Relaxed structures from a DFT study of a free-standing (001) film of 6 cation layers cut from non-polar orthorhombic (Pbcn) Hf0.5Zr0.5O2; indexed on a 5.0 × 5.7 × 5.2 Å cell, Hf and Zr in alternate planes, with 2 H2O taken up on each face per 28 Å² cell

They can include metastable forms, forms that only their symmetry keeps from distorting, and reference structures, such as a clean host or a free molecule. Many lattices were held, and may come from another functional. Learned potentials proposed many of the starting structures, and made any amorphous part.

A film (8 H, 6 Hf, 28 O and 6 Zr atoms), relaxed in r2SCAN+rVV10:
48
Lattice="4.9509 0 0 0 5.6926 0 0 0 31.3" pbc="T T F"
H 1.106 0.057 6.984
H 0.858 2.878 6.994
O 0.93 3.684 7.519
O 1.072 0.828 7.563
H 4.415 4.435 7.837
H 2.532 1.599 7.86
O 3.24 2.163 8.282
O 3.716 5.009 8.261
Hf 4.731 1.026 9.137
Zr 2.176 3.909 9.138
O 1.053 2.294 10.062
O 0.877 5.146 10.105
O 3.56 0.569 10.805
O 3.317 3.423 10.833
Zr 2.196 1.773 11.743
Hf 4.65 4.647 11.749
O 0.819 0.576 12.684
O 1.048 3.427 12.652
O 3.29 2.262 13.44
O 3.525 5.116 13.415
Hf 4.636 1.043 14.348
Zr 2.148 3.915 14.347
O 1.018 2.269 15.258
O 0.786 5.121 15.285
O 3.493 0.576 16.015
O 3.262 3.427 16.043
Zr 2.131 1.781 16.954
Hf 4.594 4.653 16.952
O 0.753 0.581 17.886
O 0.99 3.435 17.86
O 3.231 2.269 18.648
O 3.459 5.12 18.617
Hf 4.578 1.049 19.552
Zr 2.082 3.924 19.557
O 0.96 2.274 20.467
O 0.718 5.128 20.496
O 3.4 0.549 21.196
O 3.225 3.401 21.238
Zr 2.099 1.786 22.162
Hf 4.497 4.669 22.164
O 0.561 0.685 23.04
O 1.037 3.532 23.018
H 1.746 4.095 23.441
H 4.811 1.259 23.464
O 3.207 4.863 23.739
O 3.346 2.007 23.781
H 3.419 2.815 24.304
H 3.171 5.636 24.316

A film (8 H, 6 Hf, 28 O and 6 Zr atoms), relaxed in r2SCAN+rVV10:
48
Lattice="4.9509 0 0 0 5.6926 0 0 0 31.6" pbc="T T F"
H 0.982 0.456 7.022
H 0.745 2.86 7.429
O 1.001 1.097 7.737
O 0.854 3.796 7.715
H 4.898 4.186 7.937
H 2.516 1.693 8.119
O 3.241 2.248 8.523
O 3.692 5.093 8.563
Hf 4.685 1.005 9.388
Zr 2.31 3.992 9.438
O 1.053 2.324 10.286
O 0.902 5.19 10.34
O 3.578 0.629 11.113
O 3.328 3.484 11.121
Zr 2.155 1.817 11.978
Hf 4.69 4.702 12.021
O 1.06 3.461 12.915
O 0.829 0.606 12.953
O 3.28 2.26 13.701
O 3.557 5.111 13.693
Hf 4.628 1.061 14.619
Zr 2.173 3.918 14.62
O 1.023 2.281 15.526
O 0.807 5.134 15.549
O 3.505 0.571 16.285
O 3.284 3.42 16.309
Zr 2.14 1.778 17.217
Hf 4.621 4.649 17.212
O 1.012 3.432 18.126
O 0.771 0.576 18.151
O 3.247 2.253 18.912
O 3.485 5.106 18.88
Hf 4.597 1.037 19.818
Zr 2.111 3.912 19.824
O 0.982 2.261 20.731
O 0.743 5.115 20.76
O 3.422 0.529 21.46
O 3.252 3.382 21.501
Zr 2.124 1.768 22.423
Hf 4.525 4.65 22.427
O 0.586 0.667 23.305
O 1.064 3.514 23.285
H 4.835 1.241 23.726
H 1.774 4.077 23.706
O 3.372 1.989 24.04
O 3.233 4.844 24.001
H 3.445 2.796 24.566
H 3.197 5.616 24.578

A film (8 H, 6 Hf, 28 O and 6 Zr atoms), relaxed in r2SCAN+rVV10:
48
Lattice="4.9509 0 0 0 5.6926 0 0 0 31.4" pbc="T T F"
H 0.859 2.801 7.008
H 1.109 5.677 6.997
O 0.932 3.608 7.533
O 1.077 0.752 7.579
H 2.541 1.527 7.879
H 4.413 4.364 7.856
O 3.246 2.093 8.302
O 3.716 4.939 8.28
Hf 4.739 0.955 9.154
Zr 2.173 3.837 9.153
O 1.061 2.219 10.081
O 0.874 5.07 10.123
O 3.567 0.509 10.825
O 3.315 3.364 10.852
Zr 2.208 1.713 11.767
Hf 4.644 4.585 11.772
O 0.837 0.502 12.702
O 1.036 3.354 12.673
O 3.524 5.079 13.434
O 3.3 2.227 13.457
Hf 4.658 1.01 14.356
Zr 2.135 3.879 14.357
O 1.038 2.219 15.283
O 0.776 5.075 15.311
O 3.52 0.584 16.029
O 3.242 3.431 16.058
Zr 2.161 1.765 16.993
Hf 4.567 4.645 16.978
O 0.826 0.505 17.939
O 0.92 3.367 17.885
O 3.249 2.377 18.639
O 3.437 5.235 18.6
Hf 4.624 1.165 19.532
Zr 2.012 4.063 19.511
O 1.019 2.338 20.509
O 0.635 5.183 20.542
O 3.427 0.78 21.143
O 3.18 3.646 21.149
Zr 2.189 1.996 22.193
Hf 4.403 4.846 22.221
O 0.546 0.983 23.03
O 1.079 3.845 23.036
H 4.802 1.648 23.202
H 1.789 4.499 23.189
O 2.985 0.168 23.467
O 3.62 3.042 23.463
H 2.807 0.057 24.403
H 3.802 2.944 24.4
